Relaxed structures from a DFT study of Co on Ir's site at the 1/2⟨110⟩ edge dislocation in Ir (Fm-3m)

They can include metastable forms and reference structures, such as a clean host or a free molecule. Learned potentials proposed many of the starting structures, and made any amorphous part.

The defect in the dipole's cell (CoIr743, net moment 1.3 μB), relaxed in PBEsol with the first 502 atoms held:
744
Lattice="42.242 0 0 0.0701 26.5451 2.3458 0 0 9.383" pbc="T T T"
Ir 19.674 1.133 0.743
Ir 16.853 1.278 0.72
Ir 14.026 1.4 0.69
Ir 28.224 7.383 0.734
Ir 30.926 7.353 0.733
Ir 33.63 7.372 0.733
Ir 36.332 7.435 0.734
Ir 25.526 7.457 0.736
Ir 39.026 7.532 0.736
Ir 22.84 7.565 0.741
Ir 41.702 7.654 0.747
Ir 30.897 0.72 0.81
Ir 33.708 0.748 0.805
Ir 28.086 0.762 0.802
Ir 36.507 0.834 0.788
Ir 25.286 0.861 0.784
Ir 22.484 0.992 0.763
Ir 39.303 0.955 0.769
Ir 42.103 1.085 0.75
Ir 20.177 7.7 0.76
Ir 2.107 7.796 0.775
Ir 17.555 7.863 0.803
Ir 4.707 7.96 0.83
Ir 7.276 8.044 0.896
Ir 9.841 8.022 0.949
Ir 12.414 8.031 0.931
Ir 14.977 8.009 0.867
Ir 6.8 3.602 1.431
Ir 9.733 3.622 1.377
Ir 12.665 3.618 1.392
Ir 26.747 3.003 1.547
Ir 23.969 3.109 1.533
Ir 37.836 3.08 1.538
Ir 21.181 3.238 1.515
Ir 40.616 3.198 1.523
Ir 1.162 3.329 1.503
Ir 18.383 3.382 1.49
Ir 3.962 3.468 1.474
Ir 15.565 3.534 1.456
Ir 26.924 9.634 1.507
Ir 29.598 9.582 1.502
Ir 32.273 9.576 1.502
Ir 34.949 9.616 1.505
Ir 24.257 9.728 1.515
Ir 37.622 9.698 1.511
Ir 40.283 9.813 1.522
Ir 0.686 9.95 1.541
Ir 21.604 9.854 1.529
Ir 32.251 16.246 1.454
Ir 27.051 16.293 1.478
Ir 29.657 16.252 1.456
Ir 34.857 16.272 1.474
Ir 24.436 16.409 1.514
Ir 37.472 16.372 1.509
Ir 21.813 16.566 1.547
Ir 29.52 2.937 1.554
Ir 32.292 2.931 1.555
Ir 35.063 2.984 1.55
Ir 18.97 10.005 1.554
Ir 13.737 10.248 1.623
Ir 16.351 10.158 1.589
Ir 19.172 16.71 1.567
Ir 8.284 5.759 2.011
Ir 11.192 5.761 1.983
Ir 14.15 5.728 2.069
Ir 30.959 18.503 2.138
Ir 17.116 5.632 2.23
Ir 5.264 5.703 2.182
Ir 25.824 18.547 2.247
Ir 28.391 18.484 2.179
Ir 33.528 18.474 2.174
Ir 36.094 18.517 2.24
Ir 30.916 5.138 2.314
Ir 25.435 5.249 2.306
Ir 28.178 5.171 2.312
Ir 33.652 5.159 2.313
Ir 36.393 5.227 2.308
Ir 39.138 5.327 2.3
Ir 22.684 5.359 2.296
Ir 41.892 5.447 2.288
Ir 19.923 5.49 2.277
Ir 2.424 5.579 2.26
Ir 28.289 11.823 2.272
Ir 30.942 11.795 2.265
Ir 33.597 11.81 2.27
Ir 25.635 11.898 2.285
Ir 36.253 11.873 2.282
Ir 22.99 12.017 2.301
Ir 38.904 11.98 2.296
Ir 20.355 12.164 2.323
Ir 23.235 18.714 2.306
Ir 20.597 18.867 2.339
Ir 21.048 25.434 2.341
Ir 18.241 25.573 2.321
Ir 17.726 12.317 2.352
Ir 29.523 25.076 2.418
Ir 32.396 25.071 2.42
Ir 35.229 25.132 2.395
Ir 26.69 25.154 2.39
Ir 23.864 25.29 2.364
Ir 38.052 25.254 2.368
Ir 29.635 14.025 3.025
Ir 32.262 14.019 3.023
Ir 27.004 14.073 3.048
Ir 34.894 14.053 3.044
Ir 26.686 0.806 3.139
Ir 35.109 0.785 3.143
Ir 23.885 0.924 3.119
Ir 37.904 0.892 3.124
Ir 40.702 1.019 3.105
Ir 21.08 1.062 3.099
Ir 18.266 1.205 3.077
Ir 15.44 1.345 3.052
Ir 26.874 7.415 3.08
Ir 29.575 7.362 3.079
Ir 32.278 7.357 3.079
Ir 34.981 7.399 3.079
Ir 24.181 7.507 3.083
Ir 37.68 7.48 3.08
Ir 21.505 7.63 3.094
Ir 40.367 7.59 3.086
Ir 0.788 7.722 3.104
Ir 18.86 7.777 3.123
Ir 3.413 7.877 3.145
Ir 37.529 14.145 3.074
Ir 24.372 14.179 3.08
Ir 21.742 14.33 3.109
Ir 19.109 14.479 3.132
Ir 19.435 21.139 3.143
Ir 29.49 0.733 3.153
Ir 32.305 0.725 3.155
Ir 16.264 7.949 3.179
Ir 5.994 8.019 3.209
Ir 13.695 8.034 3.247
Ir 36.879 20.834 3.233
Ir 25.017 20.865 3.222
Ir 22.2 21.005 3.166
Ir 8.557 8.041 3.273
Ir 11.129 8.018 3.297
Ir 28.017 20.781 3.396
Ir 33.872 20.767 3.407
Ir 30.95 20.757 3.455
Ir 8.262 3.624 3.741
Ir 11.193 3.619 3.722
Ir 19.783 3.308 3.849
Ir 2.56 3.398 3.836
Ir 5.374 3.54 3.803
Ir 16.979 3.456 3.82
Ir 14.134 3.597 3.773
Ir 28.261 9.602 3.85
Ir 30.936 9.573 3.847
Ir 33.611 9.59 3.849
Ir 30.954 16.247 3.798
Ir 25.744 16.341 3.842
Ir 28.356 16.264 3.81
Ir 33.552 16.252 3.807
Ir 36.164 16.313 3.837
Ir 30.906 2.926 3.9
Ir 28.134 2.964 3.897
Ir 33.677 2.951 3.899
Ir 36.449 3.028 3.89
Ir 25.36 3.052 3.886
Ir 39.225 3.137 3.877
Ir 22.576 3.172 3.871
Ir 42.009 3.262 3.859
Ir 25.59 9.676 3.856
Ir 36.286 9.652 3.853
Ir 22.928 9.787 3.867
Ir 38.954 9.752 3.861
Ir 20.285 9.927 3.886
Ir 41.608 9.879 3.876
Ir 17.659 10.085 3.916
Ir 38.783 16.446 3.872
Ir 23.126 16.487 3.878
Ir 20.495 16.641 3.904
Ir 17.845 16.773 3.92
Ir 20.944 23.258 3.926
Ir 18.154 23.39 3.906
Ir 15.043 10.213 3.953
Ir 35.338 22.936 3.996
Ir 26.57 22.961 3.989
Ir 23.743 23.113 3.952
Ir 38.165 23.075 3.957
Ir 29.488 22.9 4.053
Ir 32.415 22.896 4.056
Ir 9.744 5.763 4.33
Ir 6.777 5.737 4.43
Ir 12.648 5.752 4.35
Ir 15.676 5.691 4.517
Ir 29.673 18.494 4.498
Ir 32.246 18.492 4.493
Ir 24.061 5.301 4.647
Ir 37.765 5.274 4.65
Ir 21.305 5.423 4.634
Ir 40.514 5.385 4.641
Ir 1.031 5.513 4.623
Ir 3.833 5.646 4.58
Ir 18.526 5.561 4.604
Ir 29.616 11.803 4.613
Ir 32.269 11.797 4.612
Ir 34.925 11.836 4.621
Ir 26.962 11.855 4.624
Ir 37.58 11.921 4.634
Ir 24.311 11.953 4.638
Ir 27.109 18.498 4.558
Ir 34.81 18.48 4.551
Ir 24.535 18.626 4.624
Ir 37.382 18.587 4.618
Ir 29.547 5.148 4.66
Ir 32.284 5.142 4.66
Ir 26.807 5.205 4.655
Ir 35.022 5.188 4.657
Ir 40.225 12.045 4.651
Ir 21.671 12.089 4.657
Ir 19.04 12.241 4.683
Ir 16.41 12.382 4.713
Ir 21.922 18.794 4.672
Ir 19.265 18.933 4.693
Ir 25.277 25.217 4.721
Ir 36.641 25.188 4.726
Ir 39.46 25.323 4.703
Ir 22.454 25.363 4.698
Ir 19.644 25.504 4.677
Ir 16.84 25.638 4.656
Ir 28.104 25.104 4.752
Ir 30.959 25.069 4.769
Ir 33.817 25.09 4.755
Ir 19.675 1.132 5.434
Ir 42.103 1.085 5.442
Ir 16.853 1.279 5.411
Ir 14.027 1.4 5.381
Ir 28.224 7.383 5.425
Ir 30.926 7.353 5.424
Ir 33.63 7.372 5.425
Ir 36.332 7.435 5.425
Ir 25.526 7.457 5.427
Ir 39.026 7.532 5.428
Ir 22.84 7.565 5.433
Ir 41.702 7.653 5.439
Ir 28.32 14.043 5.38
Ir 30.949 14.017 5.367
Ir 33.577 14.03 5.377
Ir 25.687 14.118 5.41
Ir 36.212 14.091 5.404
Ir 38.845 14.211 5.434
Ir 23.057 14.252 5.441
Ir 30.897 0.719 5.501
Ir 33.708 0.748 5.496
Ir 28.086 0.762 5.494
Ir 36.507 0.834 5.479
Ir 25.286 0.861 5.475
Ir 22.484 0.992 5.455
Ir 39.303 0.955 5.46
Ir 20.177 7.7 5.451
Ir 2.107 7.796 5.467
Ir 17.555 7.863 5.494
Ir 4.706 7.96 5.521
Ir 20.427 14.406 5.467
Ir 17.789 14.546 5.487
Ir 23.603 20.935 5.532
Ir 38.296 20.897 5.538
Ir 20.814 21.075 5.497
Ir 18.057 21.2 5.483
Ir 7.276 8.044 5.588
Ir 9.841 8.022 5.641
Ir 12.414 8.031 5.622
Ir 14.977 8.009 5.559
Ir 26.485 20.814 5.643
Ir 35.393 20.793 5.664
Ir 29.5 20.763 5.789
Ir 32.4 20.757 5.793
Ir 15.564 3.534 6.148
Ir 6.8 3.602 6.122
Ir 9.733 3.622 6.068
Ir 12.665 3.618 6.084
Ir 32.252 16.246 6.146
Ir 29.657 16.252 6.147
Ir 29.52 2.937 6.245
Ir 32.292 2.931 6.246
Ir 26.747 3.003 6.238
Ir 35.063 2.984 6.241
Ir 23.969 3.109 6.225
Ir 37.836 3.08 6.229
Ir 21.181 3.238 6.207
Ir 40.616 3.198 6.214
Ir 1.162 3.329 6.194
Ir 18.384 3.381 6.181
Ir 3.962 3.468 6.166
Ir 26.924 9.634 6.198
Ir 29.598 9.582 6.194
Ir 32.273 9.576 6.193
Ir 34.949 9.616 6.197
Ir 24.257 9.728 6.206
Ir 37.622 9.698 6.203
Ir 40.283 9.813 6.213
Ir 0.686 9.95 6.232
Ir 21.604 9.854 6.221
Ir 18.97 10.005 6.245
Ir 27.051 16.293 6.17
Ir 34.857 16.272 6.165
Ir 24.436 16.409 6.206
Ir 37.472 16.372 6.201
Ir 21.813 16.566 6.238
Ir 13.737 10.248 6.314
Ir 16.351 10.158 6.28
Ir 19.172 16.71 6.259
Ir 25.15 23.037 6.315
Ir 36.757 23.004 6.319
Ir 22.343 23.187 6.283
Ir 19.548 23.326 6.261
Ir 28.011 22.911 6.367
Ir 30.954 22.9 6.408
Ir 33.889 22.899 6.375
Ir 8.284 5.759 6.702
Ir 11.192 5.761 6.675
Ir 14.15 5.728 6.76
Ir 30.959 18.503 6.829
Ir 17.116 5.632 6.922
Ir 5.264 5.703 6.873
Ir 25.824 18.547 6.938
Ir 28.391 18.484 6.871
Ir 33.528 18.475 6.865
Ir 36.094 18.518 6.931
Ir 30.916 5.138 7.006
Ir 25.435 5.249 6.998
Ir 28.178 5.17 7.004
Ir 33.652 5.159 7.005
Ir 36.393 5.227 7
Ir 39.138 5.327 6.992
Ir 22.684 5.359 6.987
Ir 41.892 5.447 6.98
Ir 19.923 5.49 6.968
Ir 2.424 5.579 6.952
Ir 28.289 11.823 6.963
Ir 30.942 11.795 6.957
Ir 33.597 11.81 6.962
Ir 25.635 11.898 6.976
Ir 36.253 11.873 6.973
Ir 22.99 12.017 6.993
Ir 38.904 11.98 6.988
Ir 20.355 12.164 7.015
Ir 17.726 12.317 7.043
Ir 23.235 18.714 6.997
Ir 20.597 18.867 7.031
Ir 21.048 25.434 7.033
Ir 18.241 25.573 7.013
Ir 29.523 25.076 7.109
Ir 32.396 25.071 7.111
Ir 35.229 25.132 7.087
Ir 26.691 25.154 7.082
Ir 23.864 25.29 7.055
Ir 38.052 25.254 7.06
Ir 15.44 1.345 7.743
Ir 29.635 14.025 7.717
Ir 32.262 14.019 7.715
Ir 27.004 14.073 7.74
Ir 34.894 14.053 7.735
Ir 29.49 0.733 7.845
Ir 32.305 0.726 7.846
Ir 26.686 0.806 7.831
Ir 35.109 0.785 7.834
Ir 23.885 0.924 7.811
Ir 37.904 0.892 7.816
Ir 40.702 1.019 7.797
Ir 21.08 1.062 7.791
Ir 18.266 1.205 7.769
Ir 26.874 7.415 7.772
Ir 29.575 7.362 7.77
Ir 32.278 7.357 7.77
Ir 34.981 7.399 7.771
Ir 24.181 7.507 7.775
Ir 37.68 7.48 7.772
Ir 21.505 7.63 7.786
Ir 40.367 7.59 7.777
Ir 0.788 7.722 7.796
Ir 18.86 7.777 7.815
Ir 3.413 7.877 7.837
Ir 37.529 14.145 7.766
Ir 24.372 14.179 7.771
Ir 21.742 14.33 7.801
Ir 19.109 14.479 7.824
Ir 19.435 21.139 7.835
Ir 16.264 7.949 7.87
Ir 5.994 8.019 7.9
Ir 13.695 8.034 7.938
Ir 36.879 20.834 7.925
Ir 25.017 20.865 7.913
Ir 22.2 21.005 7.857
Ir 8.558 8.041 7.964
Ir 11.129 8.018 7.988
Ir 28.017 20.781 8.088
Ir 30.95 20.757 8.147
Ir 33.872 20.767 8.099
Ir 8.262 3.625 8.433
Ir 11.194 3.619 8.413
Ir 19.783 3.308 8.541
Ir 2.56 3.398 8.527
Ir 5.374 3.54 8.494
Ir 16.979 3.456 8.511
Ir 14.134 3.597 8.465
Ir 28.261 9.602 8.542
Ir 30.935 9.573 8.539
Ir 33.611 9.59 8.54
Ir 25.59 9.676 8.547
Ir 36.286 9.652 8.545
Ir 30.954 16.247 8.49
Ir 25.744 16.341 8.533
Ir 28.356 16.264 8.501
Ir 33.552 16.252 8.499
Ir 36.164 16.312 8.528
Ir 30.906 2.926 8.592
Ir 28.134 2.964 8.589
Ir 33.677 2.951 8.591
Ir 36.449 3.028 8.582
Ir 25.359 3.052 8.578
Ir 39.225 3.137 8.568
Ir 22.576 3.172 8.562
Ir 42.009 3.262 8.551
Ir 22.928 9.787 8.558
Ir 38.954 9.752 8.553
Ir 20.285 9.927 8.577
Ir 41.608 9.879 8.567
Ir 17.659 10.085 8.608
Ir 15.043 10.213 8.644
Ir 38.783 16.446 8.564
Ir 23.126 16.487 8.569
Ir 20.495 16.641 8.596
Ir 17.845 16.773 8.612
Ir 23.743 23.113 8.644
Ir 38.165 23.075 8.649
Ir 20.944 23.258 8.617
Ir 18.154 23.39 8.598
Ir 29.487 22.9 8.744
Ir 32.415 22.896 8.747
Ir 35.338 22.936 8.687
Ir 26.57 22.961 8.68
Ir 9.744 5.764 9.022
Ir 12.648 5.752 9.041
Ir 6.776 5.737 9.122
Ir 15.676 5.691 9.209
Ir 27.109 18.498 9.25
Ir 29.673 18.494 9.189
Ir 32.246 18.492 9.185
Ir 34.81 18.48 9.243
Ir 26.807 5.205 9.347
Ir 35.022 5.188 9.348
Ir 24.061 5.301 9.339
Ir 37.765 5.274 9.342
Ir 21.305 5.423 9.326
Ir 40.515 5.385 9.332
Ir 1.031 5.513 9.315
Ir 3.833 5.646 9.271
Ir 18.526 5.561 9.295
Ir 29.616 11.803 9.304
Ir 32.269 11.797 9.303
Ir 34.925 11.836 9.313
Ir 26.962 11.855 9.315
Ir 37.58 11.921 9.326
Ir 24.311 11.953 9.33
Ir 40.225 12.045 9.342
Ir 21.671 12.089 9.349
Ir 24.535 18.626 9.316
Ir 37.382 18.586 9.31
Ir 16.84 25.638 9.348
Ir 29.547 5.148 9.351
Ir 32.284 5.142 9.352
Ir 19.04 12.241 9.374
Ir 16.41 12.382 9.404
Ir 21.922 18.794 9.363
Ir 19.265 18.933 9.385
Ir 28.104 25.105 9.444
Ir 33.817 25.09 9.447
Ir 25.277 25.217 9.413
Ir 36.641 25.188 9.417
Ir 39.46 25.323 9.395
Ir 22.454 25.363 9.389
Ir 19.644 25.504 9.369
Ir 30.959 25.069 9.461
Ir 28.32 14.043 10.071
Ir 30.949 14.017 10.059
Ir 33.577 14.03 10.068
Ir 25.687 14.118 10.101
Ir 36.212 14.091 10.096
Ir 38.845 14.211 10.126
Ir 23.057 14.252 10.132
Ir 20.427 14.406 10.159
Ir 17.789 14.546 10.179
Ir 23.603 20.935 10.224
Ir 38.296 20.897 10.23
Ir 20.814 21.075 10.189
Ir 18.057 21.2 10.175
Ir 26.485 20.814 10.335
Ir 35.392 20.793 10.356
Ir 29.5 20.763 10.481
Ir 32.401 20.757 10.484
Ir 25.15 23.037 11.006
Ir 36.757 23.004 11.011
Ir 22.343 23.187 10.975
Ir 19.548 23.326 10.952
Ir 28.011 22.911 11.059
Ir 30.954 22.9 11.099
Ir 33.889 22.899 11.067
Ir 2.669 1.219 0.73
Ir 5.489 1.352 0.707
Ir 8.314 1.439 0.678
Ir 11.179 1.448 0.669
Ir 40.097 16.522 1.542
Ir 3.314 10.101 1.57
Ir 5.931 10.224 1.605
Ir 8.54 10.271 1.631
Ir 11.136 10.273 1.637
Ir 0.495 16.664 1.564
Ir 3.153 16.79 1.576
Ir 16.512 16.828 1.579
Ir 5.829 16.898 1.59
Ir 11.165 16.949 1.588
Ir 13.841 16.909 1.585
Ir 8.481 16.957 1.595
Ir 41.545 12.115 2.315
Ir 1.937 12.262 2.339
Ir 38.682 18.672 2.3
Ir 41.32 18.822 2.337
Ir 40.865 25.39 2.347
Ir 1.425 25.522 2.328
Ir 4.223 25.647 2.31
Ir 7.017 25.746 2.292
Ir 15.439 25.696 2.3
Ir 9.822 25.797 2.281
Ir 12.637 25.778 2.284
Ir 4.57 12.396 2.367
Ir 15.094 12.434 2.383
Ir 7.204 12.479 2.397
Ir 9.834 12.504 2.414
Ir 12.461 12.491 2.409
Ir 1.749 18.951 2.353
Ir 17.924 18.994 2.352
Ir 4.453 19.056 2.357
Co 7.128 19.128 2.357
Ir 15.227 19.092 2.356
Ir 9.806 19.166 2.358
Ir 12.524 19.152 2.357
Ir 6.901 1.403 3.037
Ir 9.741 1.449 3.015
Ir 12.609 1.435 3.022
Ir 1.265 1.151 3.086
Ir 4.079 1.287 3.065
Ir 40.162 14.285 3.102
Ir 0.555 14.431 3.125
Ir 3.199 14.564 3.142
Ir 16.465 14.605 3.149
Ir 0.228 21.094 3.146
Ir 2.985 21.209 3.136
Ir 5.74 21.285 3.119
Ir 8.451 21.349 3.117
Ir 13.936 21.339 3.125
Ir 16.68 21.254 3.132
Ir 11.195 21.377 3.123
Ir 5.85 14.664 3.156
Ir 8.503 14.719 3.166
Ir 11.156 14.726 3.17
Ir 13.811 14.688 3.163
Ir 39.703 20.963 3.17
Ir 2.001 10.025 3.9
Ir 4.623 10.171 3.933
Ir 41.414 16.595 3.9
Ir 1.822 16.731 3.917
Ir 4.489 16.844 3.923
Ir 7.156 16.931 3.92
Ir 12.503 16.935 3.933
Ir 15.178 16.874 3.929
Ir 9.825 16.952 3.931
Ir 40.963 23.214 3.93
Ir 1.508 23.341 3.911
Ir 4.293 23.45 3.894
Ir 7.058 23.543 3.883
Ir 15.374 23.501 3.892
Ir 9.824 23.585 3.88
Ir 12.601 23.574 3.883
Ir 7.237 10.258 3.966
Ir 9.84 10.274 3.983
Ir 12.435 10.265 3.978
Ir 5.62 25.702 4.647
Ir 14.039 25.744 4.637
Ir 8.418 25.779 4.631
Ir 11.226 25.792 4.625
Ir 0.62 12.188 4.672
Ir 3.253 12.334 4.698
Ir 5.887 12.444 4.728
Ir 13.777 12.469 4.744
Ir 39.992 18.75 4.668
Ir 0.404 18.889 4.693
Ir 3.089 19.008 4.704
Ir 16.58 19.047 4.7
Ir 5.789 19.098 4.683
Ir 13.883 19.127 4.704
Ir 8.467 19.153 4.683
Ir 11.175 19.166 4.706
Ir 42.267 25.456 4.683
Ir 2.829 25.581 4.662
Ir 8.52 12.496 4.753
Ir 11.147 12.502 4.76
Ir 2.669 1.219 5.422
Ir 5.49 1.351 5.399
Ir 8.314 1.438 5.369
Ir 11.18 1.448 5.36
Ir 41.479 14.358 5.46
Ir 1.875 14.499 5.48
Ir 4.523 14.619 5.495
Ir 7.177 14.7 5.505
Ir 9.83 14.728 5.516
Ir 12.485 14.713 5.513
Ir 15.139 14.652 5.502
Ir 41.09 21.03 5.501
Ir 1.607 21.154 5.485
Ir 4.355 21.26 5.473
Ir 7.094 21.336 5.465
Ir 15.309 21.301 5.474
Ir 9.829 21.378 5.465
Ir 12.565 21.365 5.468
Ir 40.096 16.521 6.233
Ir 2.899 23.401 6.249
Ir 16.763 23.45 6.244
Ir 5.674 23.504 6.235
Ir 13.987 23.543 6.232
Ir 8.443 23.574 6.227
Ir 11.214 23.59 6.228
Ir 3.313 10.101 6.262
Ir 5.931 10.224 6.297
Ir 8.54 10.272 6.323
Ir 11.136 10.273 6.329
Ir 0.494 16.665 6.255
Ir 3.151 16.789 6.267
Ir 16.513 16.827 6.27
Ir 5.821 16.885 6.276
Ir 8.491 16.939 6.279
Ir 11.167 16.947 6.279
Ir 13.842 16.909 6.277
Ir 39.565 23.145 6.288
Ir 0.116 23.279 6.266
Ir 41.545 12.115 7.006
Ir 1.937 12.262 7.031
Ir 38.681 18.672 6.992
Ir 41.314 18.822 7.028
Ir 1.741 18.95 7.044
Ir 17.925 18.994 7.044
Ir 4.436 19.056 7.048
Ir 7.128 19.131 7.049
Ir 15.233 19.092 7.048
Ir 9.824 19.166 7.049
Ir 12.533 19.152 7.049
Ir 40.864 25.39 7.038
Ir 1.426 25.521 7.019
Ir 4.222 25.646 7.002
Ir 7.017 25.743 6.986
Ir 15.44 25.696 6.992
Ir 9.823 25.797 6.974
Ir 12.636 25.778 6.976
Ir 4.569 12.396 7.058
Ir 15.094 12.434 7.075
Ir 7.204 12.482 7.085
Ir 9.834 12.504 7.105
Ir 12.461 12.492 7.101
Ir 6.901 1.404 7.729
Ir 12.61 1.436 7.714
Ir 9.74 1.45 7.707
Ir 1.264 1.152 7.778
Ir 4.078 1.288 7.757
Ir 40.162 14.284 7.793
Ir 0.555 14.43 7.817
Ir 3.197 14.562 7.834
Ir 16.465 14.605 7.84
Ir 5.849 14.664 7.85
Ir 0.228 21.094 7.838
Ir 2.983 21.21 7.828
Ir 5.727 21.303 7.819
Ir 13.936 21.339 7.817
Ir 16.682 21.254 7.824
Ir 8.46 21.364 7.814
Ir 11.196 21.378 7.815
Ir 8.504 14.718 7.861
Ir 11.158 14.725 7.862
Ir 13.812 14.688 7.854
Ir 39.701 20.964 7.862
Ir 2.002 10.025 8.591
Ir 4.623 10.172 8.625
Ir 41.414 16.595 8.591
Ir 1.821 16.73 8.609
Ir 4.485 16.84 8.621
Ir 7.156 16.92 8.628
Ir 9.829 16.949 8.629
Ir 12.504 16.934 8.626
Ir 15.179 16.873 8.62
Ir 40.963 23.214 8.622
Ir 1.509 23.342 8.603
Ir 4.289 23.456 8.589
Ir 7.058 23.541 8.581
Ir 15.374 23.501 8.583
Ir 9.827 23.59 8.574
Ir 12.599 23.574 8.575
Ir 7.238 10.258 8.657
Ir 9.84 10.276 8.675
Ir 12.435 10.266 8.67
Ir 5.619 25.702 9.338
Ir 14.039 25.744 9.328
Ir 8.418 25.78 9.322
Ir 11.23 25.797 9.319
Ir 0.621 12.188 9.363
Ir 3.255 12.337 9.391
Ir 5.887 12.445 9.419
Ir 8.519 12.497 9.445
Ir 13.776 12.469 9.436
Ir 39.992 18.75 9.359
Ir 0.404 18.889 9.383
Ir 3.089 19.005 9.39
Ir 16.58 19.047 9.392
Ir 5.79 19.098 9.415
Ir 13.883 19.127 9.393
Ir 8.467 19.154 9.414
Ir 11.175 19.164 9.392
Ir 42.267 25.457 9.375
Ir 2.824 25.585 9.357
Ir 11.146 12.508 9.453
Ir 41.479 14.358 10.151
Ir 1.875 14.499 10.172
Ir 4.525 14.623 10.189
Ir 7.177 14.698 10.202
Ir 9.828 14.733 10.21
Ir 12.485 14.713 10.205
Ir 15.139 14.652 10.193
Ir 41.091 21.03 10.192
Ir 1.608 21.153 10.178
Ir 4.361 21.257 10.172
Ir 7.094 21.325 10.173
Ir 15.308 21.301 10.165
Ir 9.823 21.375 10.163
Ir 12.564 21.364 10.161
Ir 2.901 23.4 10.941
Ir 16.763 23.449 10.936
Ir 5.676 23.504 10.929
Ir 13.986 23.543 10.923
Ir 8.441 23.574 10.921
Ir 11.212 23.589 10.92
Ir 39.566 23.145 10.979
Ir 0.117 23.279 10.957
